Relaxed point defects in NbSi2 (Fddd)

Each is one defect in a periodic cell, named by the atoms that it adds and removes. Nearby atoms may have rearranged, and its site needn't be the most stable one. Unless it was free, the lattice is the bulk crystal's, which may come from another functional.

One interstitial O atom (Nb6OSi12), relaxed in r2SCAN with the lattice free:
19
Lattice="4.2214 -0.0575 4.4031 8.48 -0.0485 -0.0362 21.1586 7.0971 -0.147" pbc="T T T"
Si 9.761 2.29 -0.06
Si 14.153 4.677 -0.059
Nb 21.138 7.067 -0.135
Si 7.167 2.3 -0.026
Nb 12.76 2.277 -0.037
Si 19.707 4.401 0.159
Si 24.807 6.063 1.793
Si 21.881 5.836 2.047
Nb 10.595 1.091 2.136
Nb 14.896 3.446 2.123
Si 17.787 3.433 2.136
Nb 27.555 5.809 2.073
Si 7.709 1.116 2.161
Si 13.595 1.077 2.159
Si 20.439 3.344 2.184
O 24.368 5.203 3.178
Si 30.948 6.974 4.219
Si 7.138 -0.034 4.318
Nb 21.181 4.598 4.282
